Relaxed structures from a DFT study of a free-standing (011) film of 6 cation layers cut from polar orthorhombic (Pca21) HfO2; polar axis c, 1×2 cell, with 1 × (O²⁻ added on the positive face and O²⁻ taken off on the negative face) per 74 Å² cell

They can include metastable forms, forms that only their symmetry keeps from distorting, and reference structures, such as a clean host or a free molecule. Many lattices were held, and may come from another functional. Learned potentials proposed many of the starting structures, and made any amorphous part.

A film (24 Hf and 48 O atoms), relaxed in r2SCAN+rVV10:
72
Lattice="5.2247 0 0 0 14.2169 0 0 0 24.4" pbc="T T F"
O 0.114 5.403 7.023
O 4.066 1.741 7.529
O 3.998 8.729 7.631
O 1.299 8.823 7.739
O 1.317 2.065 7.874
Hf 5.091 3.602 7.946
Hf 0.053 7.162 7.943
O 0.891 12.529 8.004
Hf 0.203 0.337 8.095
O 3.58 11.533 8.088
Hf 0.028 10.484 8.193
O 3.204 3.943 8.603
Hf 2.733 8.7 9.287
O 3.918 14.09 9.323
Hf 2.835 1.858 9.353
O 3.881 6.8 9.372
Hf 2.503 12.504 9.467
O 0.554 4.465 9.561
O 1.299 7.068 9.589
O 1.42 0.248 9.694
O 1.622 10.5 9.753
O 4.448 9.751 9.887
Hf 2.433 5.21 9.96
O 4.714 2.136 10.145
O 2.192 3.055 10.874
O 3.939 12.187 11.012
O 1.309 12.537 11.312
Hf 5.075 14.167 11.338
O 3.892 5.146 11.391
Hf 5.01 7.003 11.381
O 3.203 8.087 11.438
Hf 0.198 10.738 11.426
Hf 0.237 3.47 11.539
O 1.299 5.538 11.727
O 3.19 0.403 11.875
O 0.736 8.697 11.977
O 0.616 1.453 12.363
O 3.954 10.398 12.829
Hf 2.854 12.514 12.95
O 4.002 3.328 13.094
Hf 2.467 1.733 13.24
Hf 2.786 5.22 13.22
Hf 2.46 8.821 13.165
O 1.42 10.78 13.18
O 1.393 3.646 13.379
O 4.488 6.633 13.368
O 4.775 13.139 13.354
O 1.945 6.99 14.006
O 1.957 13.897 14.036
Hf 5.073 10.672 14.584
O 3.912 1.405 14.726
O 3.842 8.918 14.935
O 3.308 11.694 14.909
Hf 5.075 3.311 14.989
O 1.362 1.834 15.113
O 3.376 4.678 15.117
Hf 0.06 7.13 15.225
O 1.111 9.076 15.163
Hf 0.211 14.16 15.242
O 0.681 5.148 15.549
O 0.685 12.061 15.74
Hf 2.596 8.673 16.542
Hf 2.833 1.618 16.594
Hf 2.539 12.376 16.585
Hf 2.333 5.27 16.677
O 3.793 6.95 16.654
O 3.953 13.861 16.664
O 4.579 2.6 16.753
O 1.51 14.185 16.901
O 1.307 7.182 16.971
O 2.178 3.461 17.372
O 2.736 10.479 17.377

A film (24 Hf and 48 O atoms), relaxed in r2SCAN+rVV10:
72
Lattice="5.2247 0 0 0 14.2169 0 0 0 24.4" pbc="T T F"
O 0.089 5.359 7.003
O 4.068 1.719 7.445
O 3.977 8.702 7.607
O 1.277 8.791 7.694
O 1.34 2.023 7.837
Hf 0.208 0.312 7.933
Hf 5.078 3.541 7.937
Hf 0.031 7.129 7.897
O 0.859 12.472 7.897
O 3.541 11.465 8.013
Hf 0 10.43 8.175
O 3.186 3.905 8.593
O 3.913 14.044 9.158
O 3.851 6.784 9.325
Hf 2.702 8.691 9.26
Hf 2.45 12.44 9.349
Hf 2.841 1.804 9.374
O 0.55 4.492 9.518
O 1.372 0.178 9.582
O 1.262 7.067 9.558
O 1.581 10.47 9.715
Hf 2.422 5.215 9.9
O 4.406 9.734 9.885
O 4.785 2.194 9.974
O 2.176 3.068 10.877
O 3.877 12.199 10.911
Hf 5.021 14.178 11.102
O 1.274 12.485 11.242
O 3.884 5.136 11.324
Hf 4.98 7.003 11.313
O 3.187 0.757 11.426
O 3.163 8.027 11.42
Hf 0.221 3.507 11.452
Hf 0.12 10.698 11.498
O 1.282 5.52 11.679
O 0.694 8.701 11.926
O 0.548 1.416 12.331
O 3.799 10.401 12.761
Hf 2.785 12.284 12.777
Hf 2.502 1.789 13.015
O 4.023 3.342 13.027
O 4.636 13.288 12.978
Hf 2.387 8.846 13.14
Hf 2.776 5.235 13.154
O 1.386 3.622 13.333
O 4.497 6.561 13.31
O 1.318 10.814 13.267
O 2.018 13.96 13.622
O 1.956 6.916 13.96
Hf 0.248 0.018 14.484
O 3.876 1.391 14.642
Hf 5.097 3.33 14.883
O 1.042 8.925 14.947
O 3.749 8.912 14.856
O 3.401 11.965 14.853
O 1.35 1.761 15.057
O 3.347 4.605 15.071
Hf 0.003 7.096 15.146
Hf 5.051 10.634 15.335
O 0.652 5.128 15.511
O 0.644 12.619 15.645
Hf 2.499 8.772 16.446
Hf 2.468 12.178 16.545
Hf 2.844 1.825 16.561
Hf 2.328 5.358 16.6
O 3.744 6.973 16.579
O 4.62 2.592 16.688
O 1.278 10.488 16.824
O 1.278 7.212 16.897
O 3.777 10.515 16.935
O 2.773 14.086 17.117
O 2.181 3.566 17.397

A film (24 Hf and 48 O atoms), relaxed in r2SCAN+rVV10:
72
Lattice="5.2247 0 0 0 14.2169 0 0 0 24.3" pbc="T T F"
O 0.108 5.345 6.983
O 4.033 1.658 7.502
O 4.008 8.727 7.533
O 1.293 8.822 7.63
Hf 0.054 7.124 7.838
O 1.313 1.997 7.883
O 0.906 12.493 7.938
Hf 0.196 0.292 8.042
Hf 5.048 3.535 7.959
O 3.588 11.557 8.021
Hf 0.036 10.474 8.104
O 3.135 3.958 8.472
Hf 2.73 8.693 9.159
O 3.877 6.787 9.261
O 3.948 14.034 9.323
Hf 2.822 1.792 9.382
Hf 2.494 12.452 9.417
O 0.486 4.574 9.514
O 1.303 7.07 9.475
O 1.382 0.162 9.685
O 1.621 10.484 9.67
O 4.436 9.792 9.798
O 4.726 2.314 9.918
Hf 2.408 5.19 9.851
O 2.155 3.153 10.75
O 3.867 12.153 11.051
Hf 4.976 7.012 11.242
O 3.198 8.132 11.233
O 1.28 12.437 11.342
Hf 5.036 14.099 11.299
Hf 0.21 3.512 11.429
O 3.83 5.185 11.359
Hf 0.2 10.642 11.387
O 3.213 0.749 11.557
O 1.228 5.553 11.678
O 0.772 8.667 11.819
O 0.588 1.481 12.196
O 3.996 10.332 12.834
Hf 2.797 12.324 12.942
Hf 2.525 8.65 13.04
Hf 2.419 1.693 13.118
O 3.966 3.351 13.052
Hf 2.711 5.257 13.147
O 4.299 6.929 13.23
O 1.405 10.61 13.24
O 4.612 13.305 13.24
O 1.414 3.584 13.264
O 1.904 13.88 13.821
O 1.771 6.977 13.889
Hf 5.029 10.444 14.639
O 3.828 1.425 14.739
Hf 5.02 3.302 14.836
O 3.514 8.957 14.916
O 3.368 11.72 14.893
O 3.699 5.116 14.966
O 1.187 1.751 15.051
Hf 0.098 14.057 15.124
Hf 0.011 6.797 15.246
O 0.994 4.94 15.311
O 0.795 8.86 15.453
O 0.679 12.002 15.598
Hf 2.643 1.584 16.505
Hf 2.484 12.311 16.538
O 4.05 3.207 16.571
Hf 2.509 4.971 16.64
Hf 2.51 8.529 16.573
O 3.883 13.873 16.618
O 3.896 7.003 16.766
O 1.418 14.123 16.797
O 1.421 6.779 16.897
O 1.751 3.246 17.316
O 2.646 10.426 17.317
